Relaxed structures: Pnma YCuS2(100) on P4/nmm BaHCl(001)

3 cells of YCuS2(100) on 4 of BaHCl(001), with [001] along [110]; the film is strained by +4.8% and −0.8% in the plane and −1.6% along its normal. The learned potential PET-MAD placed the film on the substrate, for up to three pairs of terminations. DFT then relaxed up to 6 Å on each side of the interface, with the rest of the substrate held and the rest of the film rigid, and the same atoms of each slab alone.

The interface (24 Ba, 24 Cl, 18 Cu, 24 H, 36 S and 18 Y atoms), relaxed in r2SCAN+rVV10:
144
Lattice="4.369 4.369 0 -8.7381 8.7381 0 0 0 53.76" pbc="T T F"
Cl -2.184 4.371 6.812
Cl 2.185 4.371 6.812
Cl -6.553 8.74 6.812
Cl -2.184 8.74 6.812
Ba 0.003 2.184 7.85
Ba -4.367 6.553 7.85
Ba 0.002 6.553 7.85
Ba -4.367 10.922 7.85
H 2.18 2.182 9.345
H -0.001 4.366 9.345
H -2.189 6.551 9.345
H 2.18 6.551 9.345
H -4.37 8.735 9.345
H -0.001 8.735 9.345
H -2.189 10.921 9.345
H -4.37 13.104 9.345
Ba -2.188 4.371 10.832
Ba 2.181 4.371 10.832
Ba -6.557 8.74 10.832
Ba -2.188 8.74 10.832
Cl 0 2.185 11.824
Cl -4.369 6.554 11.824
Cl 0 6.554 11.824
Cl -4.369 10.923 11.824
Cl -2.184 4.369 14.027
Cl 2.185 4.369 14.027
Cl -6.554 8.738 14.027
Cl -2.185 8.738 14.027
Ba 0 2.185 15.022
Ba -4.369 6.554 15.022
Ba 0 6.554 15.022
Ba -4.369 10.923 15.022
H 0 0 16.519
H -2.185 2.185 16.519
H 2.185 2.185 16.519
H -4.369 4.369 16.519
H 0 4.369 16.519
H -6.554 6.554 16.519
H -2.184 6.554 16.519
H -4.369 8.738 16.519
Ba -2.184 4.369 18.017
Ba 2.185 4.369 18.017
Ba -6.554 8.738 18.017
Ba -2.185 8.738 18.017
Cl 0 2.185 19.012
Cl -4.369 6.554 19.012
Cl 0 6.554 19.012
Cl -4.369 10.923 19.012
Cl -2.184 4.369 21.215
Cl 2.185 4.369 21.215
Cl -6.554 8.738 21.215
Cl -2.185 8.738 21.215
Ba -0.006 6.55 22.126
Ba -4.372 10.916 22.126
Ba 0 2.184 22.3
Ba -4.352 6.57 22.31
H 0.002 4.467 23.727
H -2.049 6.53 23.674
H 2.078 6.519 23.726
H 0.027 8.625 23.686
H -4.39 8.872 23.673
H -6.454 10.925 23.727
H -2.297 10.947 23.685
H -4.403 12.999 23.725
Ba 2.177 4.361 25.127
Ba -2.155 8.765 25.122
Ba -2.229 4.332 25.24
Ba -6.589 8.692 25.238
Cl -4.287 6.635 25.578
Cl 0.032 2.213 25.759
Cl -0.467 6.515 26.664
Cl -4.405 10.447 26.667
S -5.341 5.57 28.344
S -2.068 3.065 28.407
S -7.843 8.842 28.406
Y -0.213 7.585 29.229
Y -3.328 10.696 29.228
Y 2.936 5.108 29.533
Cu -4.596 6.34 30.32
Cu -1.713 4.103 30.369
S 0.289 5.129 30.448
Cu -6.781 9.187 30.355
S -5.784 11.2 30.45
S -2.904 8.004 30.463
Cu 0.99 3.171 31.607
S -3.658 4.329 31.58
S -6.581 7.251 31.579
S -0.63 1.546 31.835
Cu -2.556 6.258 31.921
Cu -4.654 8.364 31.918
Y -1.783 9.125 32.811
Y 1.153 6.197 32.852
Y -4.715 12.063 32.852
S 1.561 3.734 33.767
S -1.351 6.646 33.767
S -4.264 9.559 33.767
S -2.08 3.006 34.979
S -4.993 5.919 34.979
S -7.905 8.832 34.979
Y 0.401 2.572 35.897
Y -2.512 5.484 35.897
Y -5.425 8.397 35.897
Cu 1.633 6.729 37.066
Cu -1.28 9.641 37.066
Cu -4.193 12.554 37.066
S -0.006 5.093 37.163
S -2.919 8.006 37.163
S -5.831 10.918 37.163
S -0.712 1.467 38.176
S -3.624 4.379 38.176
S -6.537 7.292 38.176
Cu 2.016 4.202 38.275
Cu -0.897 7.115 38.275
Cu -3.809 10.028 38.275
Y -1.117 3.99 39.441
Y -4.03 6.902 39.441
Y -6.942 9.815 39.441
S 1.363 3.553 40.363
S -1.549 6.465 40.363
S -4.462 9.378 40.363
S -2.277 2.824 41.572
S -5.19 5.737 41.572
S -8.102 8.65 41.572
Y 2.535 4.724 42.483
Y -0.378 7.636 42.483
Y -3.29 10.549 42.483
Cu -1.649 3.452 43.683
S -0.009 5.09 43.698
Cu -4.562 6.365 43.683
S -2.922 8.002 43.698
Cu -7.475 9.278 43.683
S -5.835 10.915 43.698
S -0.75 1.438 44.782
S -3.662 4.351 44.782
S -6.575 7.263 44.782
Cu 0.898 3.08 44.892
Cu -2.015 5.992 44.892
Cu -4.927 8.905 44.892
Y 0.976 6.072 45.942
Y -1.936 8.985 45.942
Y -4.849 11.898 45.942
S 1.542 3.723 46.963
S -1.37 6.635 46.963
S -4.283 9.548 46.963

The strained slab of Pnma YCuS2(100) alone (18 Cu, 36 S and 18 Y atoms), relaxed in r2SCAN+rVV10:
72
Lattice="4.369 4.369 0 -8.7381 8.7381 0 0 0 32" pbc="T T F"
S -2.236 2.877 6.706
S -5.117 5.874 6.718
S -8.107 8.72 6.714
Y 2.658 4.903 7.748
Y -0.191 7.89 7.742
Y -3.097 10.755 7.748
Cu -1.687 3.712 8.73
Cu -4.622 6.823 8.706
Cu -7.568 9.719 8.659
S -2.746 8.067 8.829
S -5.707 10.989 8.841
S 0.057 5.192 8.864
S -0.686 1.462 10.009
S -3.553 4.381 10.032
Cu -2.101 6.164 10.017
S -6.482 7.258 10.04
Cu 0.524 3.354 10.161
Cu -5.375 9.195 10.195
Y 1.135 6.232 11.205
Y -1.755 9.111 11.199
Y -4.674 12.046 11.199
S 1.575 3.741 12.121
S -1.338 6.654 12.121
S -4.251 9.567 12.121
S -2.067 3.014 13.334
S -4.979 5.926 13.334
S -7.892 8.839 13.334
Y 0.414 2.579 14.251
Y -2.498 5.492 14.251
Y -5.411 8.405 14.251
Cu 1.646 6.736 15.42
Cu -1.266 9.649 15.42
Cu -4.179 12.562 15.42
S 0.007 5.101 15.518
S -2.905 8.013 15.518
S -5.818 10.926 15.518
S -0.698 1.474 16.53
S -3.611 4.387 16.53
S -6.524 7.3 16.53
Cu 2.03 4.21 16.629
Cu -0.883 7.123 16.629
Cu -3.796 10.035 16.629
Y -1.104 3.997 17.796
Y -4.016 6.91 17.796
Y -6.929 9.823 17.796
S 1.377 3.56 18.717
S -1.536 6.473 18.717
S -4.449 9.386 18.717
S -2.264 2.832 19.926
S -5.176 5.745 19.926
S -8.089 8.657 19.926
Y 2.548 4.731 20.838
Y -0.364 7.644 20.838
Y -3.277 10.557 20.838
Cu -1.636 3.46 22.038
Cu -4.549 6.373 22.038
Cu -7.461 9.285 22.038
S 0.004 5.097 22.052
S -2.909 8.01 22.052
S -5.821 10.923 22.052
S -0.736 1.446 23.136
S -3.649 4.358 23.136
S -6.562 7.271 23.136
Cu 0.912 3.087 23.247
Cu -2.001 6 23.247
Cu -4.914 8.913 23.247
Y 0.99 6.08 24.297
Y -1.923 8.993 24.297
Y -4.836 11.905 24.297
S 1.556 3.73 25.317
S -1.357 6.643 25.317
S -4.27 9.556 25.317
